Relaxed crystal structures

W2SiP (P-6m2), relaxed in r2SCAN:
{"group": "P-6m2", "cell": {"a": 3.204, "c": 6.605}, "sites": [["P", "1a", 0, 0, 0], ["Si", "1b", 0, 0, 0.5], ["W", "2h", "1/3", "2/3", 0.2431]]}
